Relaxed structures from a DFT study of these cases:
- a 2-atom Al cluster on Si(111), with one CH3 on each top Si atom
- a single Al adatom on Si(111), with one CH3 on each top Si atom
- a 3-atom Al cluster on Si(111), with one CH3 on each top Si atom
- a 4-atom Al cluster on Si(111), with one CH3 on each top Si atom
- a 5-atom Al cluster on Si(111), with one CH3 on each top Si atom
- a 6-atom Al cluster on Si(111), with one CH3 on each top Si atom

They can include metastable forms and reference structures, such as a clean host or a free molecule. Learned potentials proposed many of the starting structures, and made any amorphous part.

A slab (Al2C9H36Si54, net moment 2 μB), relaxed in rev-vdW-DF2 with the first 27 atoms held:
101
Lattice="11.531 0 0 -5.7655 9.9861 0 0 0 29.4" pbc="T T F"
H 1.919 1.111 2
H 5.762 1.111 2
H 9.606 1.111 2
H -0.003 4.44 2
H 3.841 4.44 2
H 7.684 4.44 2
H -1.925 7.769 2
H 1.919 7.769 2
H 5.762 7.769 2
Si 1.919 1.111 3.496
Si 5.762 1.111 3.496
Si 9.606 1.111 3.496
Si -0.003 4.44 3.496
Si 3.841 4.44 3.496
Si 7.684 4.44 3.496
Si -1.925 7.769 3.496
Si 1.919 7.769 3.496
Si 5.762 7.769 3.496
Si 3.841 0.002 4.28
Si 7.684 0.002 4.28
Si 11.528 0.002 4.28
Si 1.919 3.33 4.28
Si 5.762 3.33 4.28
Si 9.606 3.33 4.28
Si -0.003 6.659 4.28
Si 3.841 6.659 4.28
Si 7.684 6.659 4.28
Si -0.003 0.003 6.635
Si 3.839 0.004 6.636
Si 7.687 0.004 6.636
Si 1.918 3.329 6.636
Si 5.762 3.33 6.637
Si 9.606 3.328 6.636
Si -0.003 6.658 6.636
Si 3.841 6.658 6.637
Si 7.683 6.659 6.637
Si -0.004 2.221 7.433
Si 3.84 2.222 7.431
Si 7.684 2.221 7.432
Si -1.925 5.547 7.425
Si 1.919 5.548 7.426
Si 5.762 5.549 7.432
Si -3.848 8.879 7.427
Si -0.003 8.88 7.419
Si 3.842 8.878 7.427
Si -0.003 2.22 9.791
Si 3.84 2.222 9.789
Si 7.685 2.222 9.79
Si -1.925 5.543 9.781
Si 1.919 5.543 9.782
Si 5.763 5.55 9.789
Si -3.852 8.883 9.784
Si -0.002 8.887 9.773
Si 3.848 8.882 9.784
Si -1.923 7.769 10.549
Si 1.92 1.113 10.588
Si 5.762 1.114 10.584
Si 9.605 1.112 10.588
Si -0.003 4.44 10.585
Si 3.841 4.441 10.587
Si 7.684 4.441 10.587
Si 1.919 7.768 10.55
Si 5.764 7.767 10.588
C 1.918 1.11 12.503
C 5.754 1.108 12.499
C 9.599 1.103 12.503
C -0.009 4.441 12.5
C 3.834 4.448 12.502
C 7.685 4.442 12.502
C -1.912 7.77 12.472
C 1.914 7.77 12.473
C 5.771 7.771 12.503
H -1.281 6.946 12.844
H 0.887 7.615 12.841
H -1.51 8.724 12.849
H 2.547 0.301 12.901
H 6.375 0.295 12.903
H 10.226 0.29 12.898
H 0.901 0.97 12.896
H 4.735 0.974 12.891
H 8.581 0.964 12.895
H 2.304 2.06 12.899
H 6.144 2.055 12.899
H 9.987 2.05 12.904
H 0.619 3.631 12.898
H 4.457 3.636 12.902
H 8.313 3.63 12.897
H -1.026 4.3 12.892
H 2.815 4.315 12.893
H 6.668 4.303 12.896
H 0.375 5.389 12.906
H 4.225 5.397 12.895
H 8.073 5.391 12.901
H 2.553 6.964 12.862
H 6.399 6.96 12.898
H -2.929 7.638 12.867
H 4.757 7.635 12.906
H 2.288 8.729 12.86
H 6.162 8.721 12.896
Al -1.419 7.731 15.568
Al 1.324 7.726 15.585

A slab (Al2C9H36Si54, net moment 2 μB), relaxed in PBEsol with the first 27 atoms held:
101
Lattice="11.531 0 0 -5.7655 9.9861 0 0 0 29.4" pbc="T T F"
H 1.919 1.111 2
H 5.762 1.111 2
H 9.606 1.111 2
H -0.003 4.44 2
H 3.841 4.44 2
H 7.684 4.44 2
H -1.925 7.769 2
H 1.919 7.769 2
H 5.762 7.769 2
Si 1.919 1.111 3.496
Si 5.762 1.111 3.496
Si 9.606 1.111 3.496
Si -0.003 4.44 3.496
Si 3.841 4.44 3.496
Si 7.684 4.44 3.496
Si -1.925 7.769 3.496
Si 1.919 7.769 3.496
Si 5.762 7.769 3.496
Si 3.841 0.002 4.28
Si 7.684 0.002 4.28
Si 11.528 0.002 4.28
Si 1.919 3.33 4.28
Si 5.762 3.33 4.28
Si 9.606 3.33 4.28
Si -0.003 6.659 4.28
Si 3.841 6.659 4.28
Si 7.684 6.659 4.28
Si 3.841 0.003 6.625
Si 7.684 0.002 6.626
Si 11.527 0.003 6.625
Si 1.919 3.331 6.625
Si 5.763 3.33 6.625
Si 9.606 3.33 6.625
Si -0.003 6.659 6.625
Si 3.84 6.659 6.625
Si 7.684 6.659 6.625
Si -0.003 2.222 7.406
Si 3.841 2.222 7.406
Si 7.684 2.221 7.407
Si -1.925 5.549 7.404
Si 1.919 5.549 7.406
Si 5.762 5.55 7.405
Si -3.847 8.879 7.402
Si -0.003 8.878 7.406
Si 3.841 8.878 7.406
Si -3.847 8.882 9.748
Si -0.005 2.222 9.752
Si 3.842 2.222 9.752
Si 7.685 2.219 9.755
Si -1.925 5.545 9.752
Si 1.919 5.549 9.753
Si 5.762 5.546 9.752
Si 0.002 8.881 9.754
Si 3.839 8.88 9.754
Si 1.919 1.115 10.537
Si 5.762 1.113 10.545
Si 9.607 1.112 10.545
Si -0.002 4.44 10.542
Si 3.84 4.44 10.542
Si 7.684 4.439 10.542
Si -1.924 7.768 10.526
Si 1.92 7.767 10.543
Si 5.763 7.768 10.531
C 1.919 1.118 12.441
C 5.763 1.109 12.449
C 9.607 1.116 12.45
C -0.007 4.445 12.447
C 3.839 4.439 12.447
C 7.68 4.438 12.448
C -1.938 7.768 12.437
C 1.921 7.768 12.448
C 5.771 7.767 12.44
H 2.579 0.33 12.84
H 6.419 0.316 12.84
H 0.909 0.942 12.844
H 4.75 0.938 12.846
H 8.595 0.937 12.843
H 2.277 2.08 12.841
H 6.122 2.072 12.844
H 9.957 2.084 12.839
H 0.632 3.64 12.845
H 4.488 3.642 12.841
H 8.326 3.638 12.843
H -1.025 4.293 12.838
H 2.823 4.275 12.839
H 6.663 4.277 12.838
H 0.37 5.402 12.839
H 4.203 5.401 12.841
H 8.048 5.397 12.845
H 2.566 6.966 12.841
H 6.425 6.966 12.824
H -2.968 7.582 12.795
H 0.905 7.611 12.843
H -1.602 8.737 12.837
H 2.293 8.727 12.841
H 6.139 8.733 12.827
H 10.27 0.333 12.851
H -1.29 6.98 12.85
H 4.763 7.605 12.852
Al -3.777 8.474 15.215
Al -4.374 9.946 17.131

A slab (Al2C9H36Si54, net moment 2 μB), relaxed in rev-vdW-DF2 with the first 27 atoms held:
101
Lattice="11.531 0 0 -5.7655 9.9861 0 0 0 29.4" pbc="T T F"
H 1.919 1.111 2
H 5.762 1.111 2
H 9.606 1.111 2
H -0.003 4.44 2
H 3.841 4.44 2
H 7.684 4.44 2
H -1.925 7.769 2
H 1.919 7.769 2
H 5.762 7.769 2
Si 1.919 1.111 3.496
Si 5.762 1.111 3.496
Si 9.606 1.111 3.496
Si -0.003 4.44 3.496
Si 3.841 4.44 3.496
Si 7.684 4.44 3.496
Si -1.925 7.769 3.496
Si 1.919 7.769 3.496
Si 5.762 7.769 3.496
Si 3.841 0.002 4.28
Si 7.684 0.002 4.28
Si 11.528 0.002 4.28
Si 1.919 3.33 4.28
Si 5.762 3.33 4.28
Si 9.606 3.33 4.28
Si -0.003 6.659 4.28
Si 3.841 6.659 4.28
Si 7.684 6.659 4.28
Si 3.841 0.001 6.636
Si 7.685 0.001 6.636
Si 11.525 0.002 6.636
Si 1.919 3.33 6.637
Si 5.764 3.33 6.636
Si 9.604 3.329 6.635
Si -0.003 6.658 6.637
Si 3.84 6.658 6.638
Si 7.683 6.656 6.636
Si -0.005 2.222 7.426
Si 3.842 2.221 7.426
Si 7.684 2.219 7.432
Si -1.926 5.548 7.427
Si 1.918 5.549 7.431
Si 5.761 5.548 7.431
Si -3.85 8.877 7.419
Si -0.002 8.878 7.426
Si 3.839 8.877 7.431
Si -0.009 2.224 9.783
Si 3.846 2.223 9.782
Si 7.686 2.22 9.791
Si -1.926 5.542 9.785
Si 1.919 5.548 9.789
Si 5.762 5.547 9.789
Si -3.854 8.874 9.772
Si 0.003 8.881 9.783
Si 3.84 8.877 9.789
Si 1.919 1.11 10.551
Si 5.763 1.11 10.585
Si 9.607 1.108 10.587
Si -0.003 4.44 10.587
Si 3.839 4.438 10.586
Si 7.683 4.439 10.588
Si -1.926 7.77 10.551
Si 1.918 7.767 10.586
Si 5.76 7.765 10.584
C 1.916 1.099 12.473
C 5.761 1.104 12.5
C 9.616 1.107 12.502
C -0.012 4.446 12.502
C 3.836 4.428 12.501
C 7.682 4.433 12.503
C -1.947 7.779 12.474
C 1.914 7.768 12.501
C 5.766 7.76 12.499
H 2.565 0.285 12.841
H -2.98 7.636 12.833
H 6.375 0.281 12.894
H 10.23 0.283 12.894
H 0.899 0.936 12.862
H 4.744 0.981 12.902
H 8.598 0.986 12.901
H 6.165 2.045 12.901
H 10.023 2.048 12.898
H 2.289 2.056 12.869
H 0.612 3.637 12.907
H 4.451 3.606 12.895
H 8.296 3.609 12.895
H -1.031 4.311 12.892
H 2.817 4.304 12.895
H 6.662 4.307 12.895
H 0.376 5.397 12.896
H 4.237 5.37 12.902
H 8.084 5.372 12.909
H 2.53 6.949 12.898
H 6.375 6.934 12.894
H -1.32 6.969 12.876
H 0.895 7.644 12.896
H 4.746 7.641 12.895
H -1.567 8.739 12.857
H 2.313 8.713 12.897
H 6.173 8.697 12.904
Al 2.379 0.679 15.575
Al -2.422 8.092 15.578

A slab (Al3C9H36Si54, net moment 1 μB), relaxed in r2SCAN+rVV10 with the first 27 atoms held:
102
Lattice="11.531 0 0 -5.7655 9.9861 0 0 0 29.4" pbc="T T F"
H 1.919 1.111 2
H 5.762 1.111 2
H 9.606 1.111 2
H -0.003 4.44 2
H 3.841 4.44 2
H 7.684 4.44 2
H -1.925 7.769 2
H 1.919 7.769 2
H 5.762 7.769 2
Si 1.919 1.111 3.496
Si 5.762 1.111 3.496
Si 9.606 1.111 3.496
Si -0.003 4.44 3.496
Si 3.841 4.44 3.496
Si 7.684 4.44 3.496
Si -1.925 7.769 3.496
Si 1.919 7.769 3.496
Si 5.762 7.769 3.496
Si 3.841 0.002 4.28
Si 7.684 0.002 4.28
Si 11.528 0.002 4.28
Si 1.919 3.33 4.28
Si 5.762 3.33 4.28
Si 9.606 3.33 4.28
Si -0.003 6.659 4.28
Si 3.841 6.659 4.28
Si 7.684 6.659 4.28
Si 3.84 0.002 6.627
Si 7.683 0.002 6.628
Si 11.527 0.003 6.628
Si 1.918 3.33 6.628
Si 5.762 3.33 6.628
Si 9.605 3.331 6.629
Si -0.005 6.659 6.628
Si 3.84 6.659 6.628
Si 7.684 6.659 6.628
Si -0.004 2.221 7.412
Si 3.84 2.22 7.41
Si 7.684 2.221 7.413
Si -1.926 5.549 7.413
Si 1.917 5.549 7.41
Si 5.762 5.549 7.41
Si -3.847 8.879 7.41
Si -0.005 8.878 7.41
Si 3.84 8.879 7.409
Si -0.003 2.223 9.762
Si 3.84 2.22 9.759
Si 7.684 2.222 9.763
Si -1.926 5.549 9.763
Si 5.761 5.548 9.759
Si 1.917 5.55 9.758
Si -3.846 8.879 9.759
Si -0.005 8.879 9.759
Si 3.839 8.88 9.757
Si 1.918 1.111 10.55
Si 5.762 1.111 10.549
Si 9.607 1.111 10.549
Si 3.838 4.439 10.543
Si -1.925 7.769 10.55
Si 1.918 7.769 10.544
Si 5.762 7.769 10.54
Si -0.003 4.441 10.552
Si 7.682 4.44 10.553
C 3.842 4.434 12.448
C 1.912 7.769 12.449
C 5.759 7.775 12.446
C 1.919 1.115 12.457
C 5.761 1.109 12.456
C 9.607 1.109 12.457
C -0.002 4.446 12.46
C 7.678 4.44 12.46
C -1.93 7.771 12.457
H 5.154 0.29 12.847
H 9.021 0.274 12.845
H 2.933 1.007 12.848
H 6.774 0.993 12.848
H 10.622 1.019 12.849
H 1.509 2.05 12.843
H 5.356 2.044 12.847
H 9.177 2.034 12.848
H 3.23 3.62 12.841
H 7.08 3.614 12.85
H 4.856 4.306 12.832
H -0.416 5.379 12.846
H -2.529 6.947 12.847
H 1.299 6.954 12.839
H 5.123 6.982 12.843
H 6.767 7.628 12.839
H -2.348 8.702 12.844
H 1.511 8.707 12.839
H 5.384 8.726 12.829
H 1.317 0.295 12.852
H -0.603 3.624 12.853
H 1.011 4.343 12.852
H 8.69 4.337 12.854
H 3.453 5.371 12.851
H 7.258 5.37 12.851
H 2.919 7.642 12.852
H -0.917 7.667 12.852
Al 5.027 7.452 16.19
Al 2.491 7.398 16.308
Al 3.809 5.27 16.394

A slab (Al3C9H36Si54, net moment 1 μB), relaxed in r2SCAN+rVV10 with the first 27 atoms held:
102
Lattice="11.531 0 0 -5.7655 9.9861 0 0 0 29.4" pbc="T T F"
H 1.919 1.111 2
H 5.762 1.111 2
H 9.606 1.111 2
H -0.003 4.44 2
H 3.841 4.44 2
H 7.684 4.44 2
H -1.925 7.769 2
H 1.919 7.769 2
H 5.762 7.769 2
Si 1.919 1.111 3.496
Si 5.762 1.111 3.496
Si 9.606 1.111 3.496
Si -0.003 4.44 3.496
Si 3.841 4.44 3.496
Si 7.684 4.44 3.496
Si -1.925 7.769 3.496
Si 1.919 7.769 3.496
Si 5.762 7.769 3.496
Si 3.841 0.002 4.28
Si 7.684 0.002 4.28
Si 11.528 0.002 4.28
Si 1.919 3.33 4.28
Si 5.762 3.33 4.28
Si 9.606 3.33 4.28
Si -0.003 6.659 4.28
Si 3.841 6.659 4.28
Si 7.684 6.659 4.28
Si 3.84 0.002 6.629
Si 7.683 0.002 6.629
Si 11.528 0.001 6.629
Si 1.919 3.33 6.628
Si 5.761 3.33 6.628
Si 9.605 3.33 6.628
Si -0.003 6.66 6.628
Si 3.84 6.659 6.627
Si 7.684 6.66 6.629
Si -0.004 2.221 7.411
Si 3.84 2.221 7.414
Si 7.683 2.221 7.411
Si -1.926 5.55 7.411
Si 1.919 5.55 7.41
Si 5.761 5.55 7.411
Si -3.847 8.879 7.414
Si -0.004 8.879 7.413
Si 3.84 8.878 7.411
Si -0.004 2.221 9.759
Si 3.84 2.221 9.764
Si 7.683 2.221 9.76
Si -1.926 5.55 9.76
Si 1.918 5.55 9.759
Si 5.761 5.551 9.76
Si -3.848 8.879 9.765
Si -0.004 8.879 9.764
Si 3.839 8.878 9.76
Si 9.604 1.111 10.545
Si -0.003 4.441 10.545
Si 7.682 4.441 10.546
Si 1.916 1.113 10.553
Si 5.762 1.112 10.552
Si 3.839 4.441 10.55
Si -1.926 7.768 10.553
Si 1.918 7.769 10.55
Si 5.76 7.769 10.55
C 9.599 1.11 12.448
C 0 4.438 12.45
C 7.679 4.447 12.45
C 1.912 1.115 12.46
C 5.765 1.113 12.46
C 3.838 4.44 12.457
C -1.927 7.762 12.46
C 1.916 7.766 12.457
C 5.757 7.771 12.457
H 6.386 0.304 12.848
H 10.23 0.311 12.844
H 0.897 1.004 12.847
H 8.59 0.962 12.837
H 6.159 2.054 12.848
H 9.967 2.056 12.848
H 0.612 3.621 12.838
H 4.458 3.631 12.847
H -1.007 4.311 12.849
H 2.827 4.307 12.845
H 6.669 4.309 12.841
H 0.402 5.373 12.844
H 4.228 5.381 12.848
H 8.063 5.391 12.839
H -1.318 6.944 12.848
H 2.527 6.951 12.847
H 6.381 6.967 12.849
H -2.939 7.64 12.849
H 0.903 7.642 12.845
H 4.747 7.633 12.845
H 2.314 8.704 12.849
H 6.14 8.716 12.846
H 2.514 0.294 12.854
H 4.755 0.982 12.852
H 2.321 2.049 12.85
H 8.305 3.649 12.852
H -1.526 8.698 12.855
Al -0.712 2.618 16.237
Al -1.876 4.849 16.23
Al 8.32 2.716 16.268

A slab (Al3C9H36Si54, net moment 1 μB), relaxed in r2SCAN+rVV10 with the first 27 atoms held:
102
Lattice="11.531 0 0 -5.7655 9.9861 0 0 0 29.4" pbc="T T F"
H 1.919 1.111 2
H 5.762 1.111 2
H 9.606 1.111 2
H -0.003 4.44 2
H 3.841 4.44 2
H 7.684 4.44 2
H -1.925 7.769 2
H 1.919 7.769 2
H 5.762 7.769 2
Si 1.919 1.111 3.496
Si 5.762 1.111 3.496
Si 9.606 1.111 3.496
Si -0.003 4.44 3.496
Si 3.841 4.44 3.496
Si 7.684 4.44 3.496
Si -1.925 7.769 3.496
Si 1.919 7.769 3.496
Si 5.762 7.769 3.496
Si 3.841 0.002 4.28
Si 7.684 0.002 4.28
Si 11.528 0.002 4.28
Si 1.919 3.33 4.28
Si 5.762 3.33 4.28
Si 9.606 3.33 4.28
Si -0.003 6.659 4.28
Si 3.841 6.659 4.28
Si 7.684 6.659 4.28
Si 3.842 0.002 6.628
Si 7.682 0.003 6.628
Si 11.528 0.003 6.628
Si 1.918 3.331 6.629
Si 5.761 3.329 6.628
Si 9.606 3.331 6.629
Si -0.004 6.66 6.629
Si 3.839 6.659 6.628
Si 7.685 6.659 6.628
Si -0.004 2.222 7.413
Si 3.839 2.221 7.414
Si 7.683 2.221 7.413
Si -1.925 5.55 7.413
Si 5.762 5.548 7.407
Si 1.917 5.55 7.413
Si -3.846 8.879 7.409
Si -0.004 8.878 7.415
Si 3.838 8.88 7.408
Si -0.004 2.223 9.764
Si 3.84 2.22 9.764
Si 7.683 2.221 9.764
Si 5.761 5.546 9.755
Si -1.924 5.551 9.763
Si 1.916 5.551 9.763
Si -3.841 8.882 9.757
Si -0.003 8.879 9.766
Si 3.836 8.882 9.756
Si 3.838 4.44 10.547
Si 7.684 4.441 10.55
Si 5.763 7.77 10.523
Si 1.916 1.112 10.554
Si 5.761 1.112 10.555
Si 9.605 1.113 10.552
Si -0.004 4.441 10.555
Si -1.926 7.769 10.555
Si 1.919 7.769 10.555
C 5.754 7.765 12.431
C 1.911 1.105 12.46
C 5.759 1.112 12.46
C 9.603 1.11 12.458
C -0.003 4.442 12.459
C 3.84 4.445 12.453
C 7.678 4.444 12.456
C -1.93 7.769 12.46
C 1.922 7.774 12.461
H 10.206 0.287 12.849
H 0.899 0.979 12.847
H 4.748 0.982 12.85
H 8.591 0.996 12.849
H 4.467 3.644 12.848
H 6.665 4.306 12.841
H 4.224 5.393 12.837
H 8.061 5.388 12.849
H 6.365 6.95 12.825
H 4.733 7.634 12.8
H 2.324 8.711 12.849
H 6.147 8.702 12.831
H 2.524 0.291 12.851
H 6.377 0.303 12.853
H 2.306 2.042 12.856
H 10.014 2.041 12.852
H 6.15 2.053 12.853
H 0.617 3.634 12.851
H 8.298 3.639 12.853
H -1.013 4.309 12.851
H 2.833 4.312 12.852
H 0.387 5.383 12.851
H -1.309 6.963 12.853
H 2.529 6.96 12.86
H -2.94 7.634 12.852
H 0.911 7.658 12.855
H -1.543 8.711 12.852
Al 5.533 5.852 15.792
Al 4.765 8.281 15.788
Al 4.821 6.961 17.915

A slab (Al3C9H36Si54, net moment 1 μB), relaxed in r2SCAN+rVV10 with the first 27 atoms held:
102
Lattice="11.531 0 0 -5.7655 9.9861 0 0 0 29.4" pbc="T T F"
H 1.919 1.111 2
H 5.762 1.111 2
H 9.606 1.111 2
H -0.003 4.44 2
H 3.841 4.44 2
H 7.684 4.44 2
H -1.925 7.769 2
H 1.919 7.769 2
H 5.762 7.769 2
Si 1.919 1.111 3.496
Si 5.762 1.111 3.496
Si 9.606 1.111 3.496
Si -0.003 4.44 3.496
Si 3.841 4.44 3.496
Si 7.684 4.44 3.496
Si -1.925 7.769 3.496
Si 1.919 7.769 3.496
Si 5.762 7.769 3.496
Si 3.841 0.002 4.28
Si 7.684 0.002 4.28
Si 11.528 0.002 4.28
Si 1.919 3.33 4.28
Si 5.762 3.33 4.28
Si 9.606 3.33 4.28
Si -0.003 6.659 4.28
Si 3.841 6.659 4.28
Si 7.684 6.659 4.28
Si 3.842 0.003 6.628
Si 7.682 0.003 6.628
Si 11.528 0.003 6.628
Si 1.918 3.331 6.629
Si 5.761 3.329 6.628
Si 9.606 3.331 6.629
Si -0.004 6.66 6.629
Si 3.839 6.659 6.628
Si 7.685 6.659 6.628
Si -0.004 2.221 7.413
Si 3.839 2.221 7.414
Si 7.683 2.221 7.414
Si -1.925 5.55 7.413
Si 5.761 5.548 7.407
Si 1.917 5.55 7.413
Si -3.846 8.88 7.408
Si -0.004 8.878 7.415
Si 3.838 8.88 7.408
Si -0.004 2.223 9.764
Si 3.839 2.22 9.764
Si 7.682 2.222 9.764
Si 5.761 5.545 9.755
Si -1.925 5.551 9.764
Si 1.916 5.552 9.763
Si -3.841 8.882 9.756
Si -0.003 8.879 9.766
Si 3.835 8.882 9.756
Si 3.838 4.441 10.548
Si 5.762 7.77 10.519
Si 1.916 1.112 10.554
Si 5.761 1.112 10.555
Si 9.605 1.113 10.552
Si -0.004 4.441 10.555
Si 7.684 4.442 10.551
Si -1.926 7.769 10.556
Si 1.919 7.769 10.556
C 5.759 7.769 12.428
C 1.913 1.104 12.46
C 5.759 1.114 12.461
C 9.603 1.112 12.458
C -0.004 4.441 12.46
C 3.839 4.446 12.454
C 7.676 4.448 12.457
C -1.929 7.77 12.461
C 1.922 7.772 12.462
H 10.215 0.297 12.85
H 0.899 0.984 12.848
H 8.592 0.987 12.849
H 4.459 3.64 12.85
H 6.661 4.324 12.842
H 4.23 5.391 12.838
H 8.071 5.387 12.849
H 6.383 6.963 12.82
H 4.744 7.632 12.806
H 6.148 8.712 12.818
H 2.521 0.286 12.851
H 6.379 0.306 12.854
H 4.748 0.981 12.85
H 2.313 2.038 12.857
H 10.002 2.048 12.851
H 6.148 2.056 12.852
H 0.613 3.629 12.85
H 8.286 3.635 12.857
H -1.015 4.311 12.851
H 2.83 4.32 12.851
H 0.39 5.38 12.852
H -1.322 6.952 12.853
H 2.533 6.96 12.86
H -2.94 7.653 12.855
H 0.912 7.651 12.855
H -1.524 8.704 12.853
H 2.321 8.71 12.853
Al 5.512 5.95 15.786
Al 5.157 8.473 15.802
Al 5.051 7.153 17.928

A slab (Al3C9H36Si54, net moment 1 μB), relaxed in PBEsol with the first 27 atoms held:
102
Lattice="11.531 0 0 -5.7655 9.9861 0 0 0 29.4" pbc="T T F"
H 1.919 1.111 2
H 5.762 1.111 2
H 9.606 1.111 2
H -0.003 4.44 2
H 3.841 4.44 2
H 7.684 4.44 2
H -1.925 7.769 2
H 1.919 7.769 2
H 5.762 7.769 2
Si 1.919 1.111 3.496
Si 5.762 1.111 3.496
Si 9.606 1.111 3.496
Si -0.003 4.44 3.496
Si 3.841 4.44 3.496
Si 7.684 4.44 3.496
Si -1.925 7.769 3.496
Si 1.919 7.769 3.496
Si 5.762 7.769 3.496
Si 3.841 0.002 4.28
Si 7.684 0.002 4.28
Si 11.528 0.002 4.28
Si 1.919 3.33 4.28
Si 5.762 3.33 4.28
Si 9.606 3.33 4.28
Si -0.003 6.659 4.28
Si 3.841 6.659 4.28
Si 7.684 6.659 4.28
Si 3.84 0.002 6.625
Si 7.684 0.002 6.625
Si 11.528 0.002 6.625
Si 1.919 3.33 6.625
Si 5.762 3.33 6.625
Si 9.606 3.33 6.625
Si -0.003 6.659 6.625
Si 3.84 6.659 6.624
Si 7.684 6.659 6.625
Si -0.003 2.221 7.406
Si 3.84 2.221 7.407
Si 7.683 2.221 7.406
Si -1.925 5.55 7.406
Si 1.919 5.55 7.404
Si 5.761 5.55 7.404
Si -3.847 8.878 7.407
Si -0.003 8.878 7.406
Si 3.84 8.878 7.404
Si -0.004 2.222 9.752
Si 3.84 2.221 9.754
Si 7.685 2.222 9.752
Si -1.925 5.549 9.752
Si 1.918 5.549 9.75
Si 5.763 5.55 9.751
Si -3.847 8.879 9.755
Si -0.004 8.879 9.754
Si 3.84 8.88 9.751
Si 1.917 1.112 10.541
Si 5.763 1.112 10.541
Si 9.606 1.111 10.54
Si -0.003 4.441 10.54
Si 3.84 4.441 10.538
Si 7.683 4.441 10.54
Si -1.925 7.767 10.541
Si 1.919 7.768 10.538
Si 5.761 7.769 10.538
C 1.915 1.114 12.448
C 5.766 1.112 12.448
C 9.601 1.108 12.444
C 0.003 4.439 12.444
C 3.84 4.44 12.444
C 7.679 4.447 12.443
C -1.926 7.763 12.448
C 1.917 7.766 12.444
C 5.758 7.771 12.444
H 2.554 0.309 12.843
H 6.422 0.318 12.838
H 10.267 0.324 12.838
H 4.751 0.942 12.841
H 8.587 0.92 12.833
H 0.895 0.964 12.838
H 2.291 2.072 12.839
H 6.129 2.076 12.839
H 0.653 3.639 12.834
H 4.496 3.647 12.835
H 2.824 4.268 12.835
H 6.664 4.271 12.835
H 0.373 5.399 12.838
H 4.198 5.405 12.837
H 8.03 5.416 12.834
H -1.28 6.96 12.838
H 2.566 6.967 12.836
H 6.418 6.982 12.838
H -2.943 7.602 12.838
H 0.9 7.602 12.834
H 4.743 7.594 12.834
H -1.556 8.722 12.844
H 2.284 8.727 12.838
H 6.11 8.739 12.835
H 9.936 2.076 12.853
H 8.341 3.668 12.856
H -1.006 4.27 12.854
Al -0.711 2.614 16.287
Al 8.321 2.711 16.322
Al -1.875 4.838 16.279

A slab (Al3C9H36Si54, net moment 1 μB), relaxed in rev-vdW-DF2 with the first 27 atoms held:
102
Lattice="11.531 0 0 -5.7655 9.9861 0 0 0 29.4" pbc="T T F"
H 1.919 1.111 2
H 5.762 1.111 2
H 9.606 1.111 2
H -0.003 4.44 2
H 3.841 4.44 2
H 7.684 4.44 2
H -1.925 7.769 2
H 1.919 7.769 2
H 5.762 7.769 2
Si 1.919 1.111 3.496
Si 5.762 1.111 3.496
Si 9.606 1.111 3.496
Si -0.003 4.44 3.496
Si 3.841 4.44 3.496
Si 7.684 4.44 3.496
Si -1.925 7.769 3.496
Si 1.919 7.769 3.496
Si 5.762 7.769 3.496
Si 3.841 0.002 4.28
Si 7.684 0.002 4.28
Si 11.528 0.002 4.28
Si 1.919 3.33 4.28
Si 5.762 3.33 4.28
Si 9.606 3.33 4.28
Si -0.003 6.659 4.28
Si 3.841 6.659 4.28
Si 7.684 6.659 4.28
Si 3.841 0.002 6.637
Si 7.684 0.002 6.636
Si 11.528 0.001 6.636
Si 1.919 3.33 6.636
Si 5.762 3.33 6.636
Si 9.606 3.33 6.636
Si -0.002 6.659 6.636
Si 3.841 6.659 6.634
Si 7.684 6.659 6.636
Si -0.002 2.22 7.427
Si 3.841 2.221 7.43
Si 7.684 2.221 7.427
Si 1.92 5.55 7.426
Si -1.924 5.55 7.427
Si 5.762 5.55 7.427
Si -3.846 8.878 7.43
Si -0.003 8.878 7.43
Si 3.841 8.877 7.427
Si -0.002 2.221 9.783
Si 3.841 2.22 9.788
Si 7.685 2.221 9.783
Si -1.924 5.549 9.782
Si 1.92 5.55 9.783
Si 5.763 5.55 9.783
Si -3.846 8.878 9.788
Si -0.002 8.878 9.788
Si 3.841 8.878 9.784
Si 1.918 1.112 10.582
Si 5.764 1.112 10.582
Si 9.607 1.111 10.575
Si -0.001 4.44 10.574
Si 3.842 4.44 10.58
Si 7.684 4.44 10.574
Si -1.924 7.767 10.582
Si 1.92 7.768 10.58
Si 5.763 7.768 10.58
C 1.917 1.113 12.5
C 5.767 1.113 12.499
C 9.602 1.109 12.488
C 0.005 4.438 12.487
C 3.842 4.44 12.497
C 7.681 4.447 12.487
C -1.923 7.762 12.499
C 1.919 7.766 12.497
C 5.761 7.77 12.497
H 2.542 0.299 12.895
H 6.405 0.308 12.891
H 10.253 0.316 12.884
H 8.588 0.939 12.879
H 0.898 0.979 12.892
H 4.752 0.963 12.894
H 2.308 2.062 12.892
H 6.147 2.067 12.891
H 9.955 2.068 12.893
H 0.643 3.632 12.877
H 4.481 3.636 12.889
H 8.329 3.658 12.894
H -1.005 4.284 12.893
H 2.826 4.287 12.889
H 6.667 4.287 12.88
H 0.386 5.391 12.882
H 4.218 5.395 12.891
H 8.047 5.407 12.878
H -1.293 6.95 12.889
H 2.552 6.958 12.89
H 6.403 6.971 12.892
H -2.94 7.619 12.892
H 0.902 7.62 12.888
H 4.746 7.614 12.889
H -1.537 8.713 12.895
H 2.301 8.718 12.891
H 6.131 8.728 12.889
Al -0.694 2.59 16.31
Al 8.311 2.685 16.341
Al -1.874 4.828 16.302
